Relaxed crystal structures

TaNbB4 (P6/mmm), relaxed in r2SCAN:
{"group": "P6/mmm", "cell": {"a": 3.093, "c": 6.644}, "sites": [["Nb", "1a", 0, 0, 0], ["Ta", "1b", 0, 0, 0.5], ["B", "4h", "1/3", "2/3", 0.2521]]}

MoBeB (P-6m2), relaxed in r2SCAN:
{"group": "P-6m2", "cell": {"a": 3.226, "c": 3.084}, "sites": [["Mo", "1a", 0, 0, 0], ["Be", "1d", "1/3", "2/3", 0.5], ["B", "1f", "2/3", "1/3", 0.5]]}

Be4BC (P4/mmm), relaxed in r2SCAN:
{"group": "P4/mmm", "cell": {"a": 3.094, "c": 4.583}, "sites": [["B", "1a", 0, 0, 0], ["C", "1d", 0.5, 0.5, 0.5], ["Be", "4i", 0, 0.5, 0.2616]]}

Nb2B2C (R-3m), relaxed in PBE:
{"group": "R-3m", "cell": {"a": 3.105, "c": 18.1}, "sites": [["C", "3a", 0, 0, 0], ["Nb", "6c", 0, 0, 0.4078], ["B", "6c", 0, 0, 0.1676]]}

TaNbB4 (Pmmm), relaxed in r2SCAN:
{"group": "Pmmm", "cell": {"a": 3.099, "b": 5.359, "c": 3.313}, "sites": [["Nb", "1a", 0, 0, 0], ["Ta", "1f", 0.5, 0.5, 0], ["B", "2n", 0, 0.334, 0.5], ["B", "2p", 0.5, 0.1674, 0.5]]}

MoBeB4 (P6/mmm), relaxed in PBE:
{"group": "P6/mmm", "cell": {"a": 2.936, "c": 6.483}, "sites": [["Mo", "1a", 0, 0, 0], ["Be", "1b", 0, 0, 0.5], ["B", "4h", "1/3", "2/3", 0.2698]]}

HfBeB (P-6m2), relaxed in PBE:
{"group": "P-6m2", "cell": {"a": 3.377, "c": 3.436}, "sites": [["Hf", "1a", 0, 0, 0], ["Be", "1d", "1/3", "2/3", 0.5], ["B", "1f", "2/3", "1/3", 0.5]]}

Nb3B2N (Cmmm), relaxed in r2SCAN:
{"group": "Cmmm", "cell": {"a": 3.122, "b": 13.569, "c": 3.207}, "sites": [["Nb", "2a", 0, 0, 0], ["Nb", "4j", 0, 0.3458, 0.5], ["B", "4i", 0, 0.2152, 0], ["N", "2c", 0.5, 0, 0.5]]}

NbW2B4 (Immm), relaxed in PBE:
{"group": "Immm", "cell": {"a": 3.104, "b": 3.224, "c": 13.92}, "sites": [["Nb", "2a", 0, 0, 0], ["W", "4j", 0.5, 0, 0.1858], ["B", "4j", 0.5, 0, 0.3643], ["B", "4i", 0, 0, 0.4341]]}
